Relaxed structures: Si0.59375Ge0.34375Sn0.0625/Si0.65625Ge0.34375 on Si0.8125Ge0.1875(001)

Each layer is strained to the substrate's lattice, and an alloy is one quasirandom cell.

A superlattice of the two layers (Ge34Si60Sn2), relaxed in r2SCAN:
96
Lattice="7.74 0 0 0 7.74 0 0 0 33.4864" pbc="T T T"
Si 3.89 3.87 0.668
Si 7.719 3.883 0.746
Ge 3.875 7.732 0.753
Si 7.73 7.719 0.78
Ge 1.966 3.894 2.078
Si 5.773 3.865 2.082
Si 1.91 7.711 2.134
Si 5.825 -0.001 2.155
Ge 1.97 1.924 3.508
Si 5.765 1.954 3.476
Si 1.94 5.807 3.502
Si 5.797 5.78 3.471
Si 7.733 5.706 4.818
Si 3.876 5.813 4.836
Si 3.904 1.921 4.917
Ge 7.699 2.039 4.862
Ge 3.879 3.906 6.248
Si 7.73 3.911 6.3
Ge 3.885 7.696 6.309
Sn 7.728 7.707 6.375
Ge 1.929 3.907 7.695
Ge 5.81 3.935 7.725
Si 2.056 7.716 7.821
Si 5.685 7.686 7.85
Ge 2.062 1.948 9.123
Ge 5.683 1.941 9.117
Ge 1.95 5.804 9.242
Si 5.785 5.808 9.235
Sn 7.739 1.921 10.639
Si 3.878 1.988 10.636
Si 3.901 5.759 10.623
Si 7.704 5.814 10.622
Si 3.906 3.886 12.023
Ge 3.876 7.73 11.989
Si 7.7 3.993 12.084
Si 7.732 7.611 12.114
Ge 1.947 3.931 13.403
Si 5.79 3.901 13.449
Si 1.939 7.684 13.414
Si 5.8 7.714 13.435
Ge 1.95 1.912 14.768
Si 5.788 1.925 14.759
Si 1.956 5.832 14.844
Si 5.783 5.821 14.833
Si 3.896 1.909 16.157
Ge 7.71 1.909 16.18
Si 0.001 5.837 16.172
Si 3.869 5.833 16.197
Si 3.852 0.009 17.546
Ge 3.898 3.863 17.549
Ge 7.715 3.901 17.579
Si 0.021 7.718 17.581
Si 1.951 0.021 18.94
Ge 5.793 7.732 18.936
Ge 1.946 3.85 18.993
Si 5.796 3.88 18.982
Si 1.964 1.899 20.355
Ge 5.777 1.95 20.367
Ge 1.95 5.846 20.386
Ge 5.79 5.791 20.4
Ge 0.033 1.903 21.752
Si 3.839 1.929 21.771
Si 0.003 5.832 21.767
Si 3.866 5.809 21.813
Si 3.865 0.009 23.145
Si 3.857 3.859 23.146
Ge 0.013 3.894 23.157
Si 0.005 7.715 23.155
Si 5.805 0.019 24.484
Si 5.781 3.848 24.515
Si 1.96 3.875 24.543
Si 1.936 7.732 24.511
Si 1.916 1.927 25.861
Si 5.826 1.919 25.861
Si 1.945 5.81 25.89
Ge 5.796 5.819 25.892
Si 0.004 1.909 27.228
Ge 3.868 1.902 27.244
Si 0.031 5.827 27.258
Si 3.84 5.833 27.275
Si 0.037 0.007 28.618
Ge 7.726 3.86 28.622
Ge 3.887 3.89 28.656
Si 3.834 7.718 28.658
Si 1.926 0.02 30.036
Si 5.816 3.874 30.043
Ge 5.815 7.731 29.987
Ge 1.927 3.845 30.082
Ge 5.788 1.942 31.427
Si 1.95 1.897 31.451
Ge 1.917 5.84 31.475
Ge 5.823 5.792 31.451
Si 3.852 1.933 32.823
Si 3.88 5.799 32.828
Ge 0.019 1.921 32.861
Si 7.729 5.811 32.891
